Relaxed point defects in Mn2VO5 (Pnma)

Each is one defect in a periodic cell, named by the atoms that it adds and removes. Nearby atoms may have rearranged, and its site needn't be the most stable one. Unless it was free, the lattice is the bulk crystal's, which may come from another functional.

One V vacancy (Mn32O80V15, net moment 63 μB), relaxed in r2SCAN+U:
127
Lattice="-7.1616 6.674 8.2087 7.1616 6.674 8.2087 7.1616 6.7012 -8.2307" pbc="T T T"
O 6.245 6.378 -6.238
Mn 6.175 8.377 -6.085
O 4.889 4.991 -4.237
Mn 3.677 6.765 -4.183
Mn 3.592 3.366 -4.047
O 6.716 8.345 -4.044
V 8.038 8.371 -3.025
O 2.79 4.849 -2.776
O 4.358 6.91 -2.178
O 4.433 9.762 -2.175
O 8.037 9.781 -1.964
Mn 11.668 11.684 -1.949
Mn 4.481 5.023 -1.792
Mn 4.497 11.692 -1.809
V 4.418 8.347 -1.167
O 6.316 11.693 -1.233
O 3.875 5.007 -0.265
O 5.9 8.34 -0.294
Mn 0.01 6.616 -0.015
Mn 7.159 6.736 -0.025
O 3.215 8.393 -0.038
Mn 7.157 10.008 0.008
O 1.228 5.217 0.1
O 11.146 11.71 0.108
Mn 7.127 13.361 0.067
O 3.934 11.612 0.158
O 8.441 11.699 0.22
O 1.214 11.647 0.275
Mn 1.046 3.401 0.482
O 0.796 1.579 1.203
O 0.788 8.116 1.245
V 2.659 11.62 1.227
V 9.881 11.704 1.168
O 7.958 8.321 1.325
O 2.358 3.442 1.824
O -0.749 3.621 1.82
O -0.993 6.391 1.932
O 6.189 6.475 1.932
Mn 2.634 8.203 1.906
O -0.872 10.213 1.913
O 6.312 10.277 1.985
O 6.346 13.085 2
O 9.874 13.142 2.146
O 2.606 10.211 2.239
O 9.828 10.307 2.229
O 2.679 13.041 2.214
Mn -0.954 8.296 2.266
Mn 6.191 15.064 2.264
Mn 6.257 8.372 2.36
O 4.408 14.978 2.674
O 11.545 15.147 2.727
O 2.629 6.531 2.798
V -0.865 4.959 2.892
O 4.41 8.438 2.944
V -0.857 11.631 2.949
V 6.331 11.684 3.015
Mn 2.54 4.547 3.414
O -2.278 4.931 3.86
O 0.471 4.927 3.94
O 4.689 5.196 3.898
O 4.846 11.732 3.901
O 0.441 11.634 3.966
Mn 3.744 13.574 4.039
O 7.568 11.644 4.124
Mn -3.589 6.698 4.179
Mn 3.672 6.91 4.246
O -0.192 8.305 4.167
Mn 3.596 10.11 4.157
O 2.229 15.074 4.174
O 9.468 15.076 4.215
O 6.727 14.93 4.252
O 6.856 8.452 4.355
O 2.506 8.454 4.73
V 8.064 15.046 5.235
O -4.39 5.014 5.399
O 2.69 5.101 5.434
V 0.907 8.359 5.402
V 8.046 8.425 5.512
O 2.786 11.498 5.492
Mn 0.884 5.001 6.04
O -2.604 6.918 6.046
O 4.518 6.98 5.981
Mn 0.947 11.706 5.966
O 4.264 13.654 6.026
O -2.543 9.808 6.09
Mn 8.134 11.721 6.102
O 4.522 16.453 6.145
O 4.716 9.849 6.151
O 0.971 13.633 6.23
O 8.07 16.477 6.241
O 8.268 13.72 6.28
O 0.822 6.929 6.374
O 0.713 9.782 6.359
Mn 4.51 11.766 6.426
O 7.949 9.749 6.67
O -0.864 11.84 6.909
O 6.349 12.109 6.86
O 6.339 18.393 6.863
V -2.701 8.345 7.052
V 4.46 8.401 7.077
V 4.44 15.041 7.056
O 5.97 14.849 7.913
O -4.048 8.313 7.995
O 3.08 8.48 8.002
O -1.345 8.313 8.115
O 5.711 8.137 8.176
O 3.231 15.109 8.193
Mn 7.167 16.616 8.165
Mn 7.068 19.941 8.2
Mn -0.069 10.059 8.279
O 3.946 11.777 8.41
O 1.223 11.761 8.462
V 2.654 11.757 9.438
O 0.779 8.371 9.53
Mn 2.607 8.392 10.028
Mn -4.517 8.269 10.108
Mn 2.628 15.061 10.118
O -1.016 10.324 10.152
O 2.608 10.324 10.409
O 2.644 13.151 10.493
O 4.377 15.089 11.127
V -1.024 11.738 11.154
O 0.257 11.718 12.204
Mn 3.551 10.033 12.321
O 2.374 15.133 12.841
Mn 0.918 11.682 14.153
O 0.895 13.591 14.566
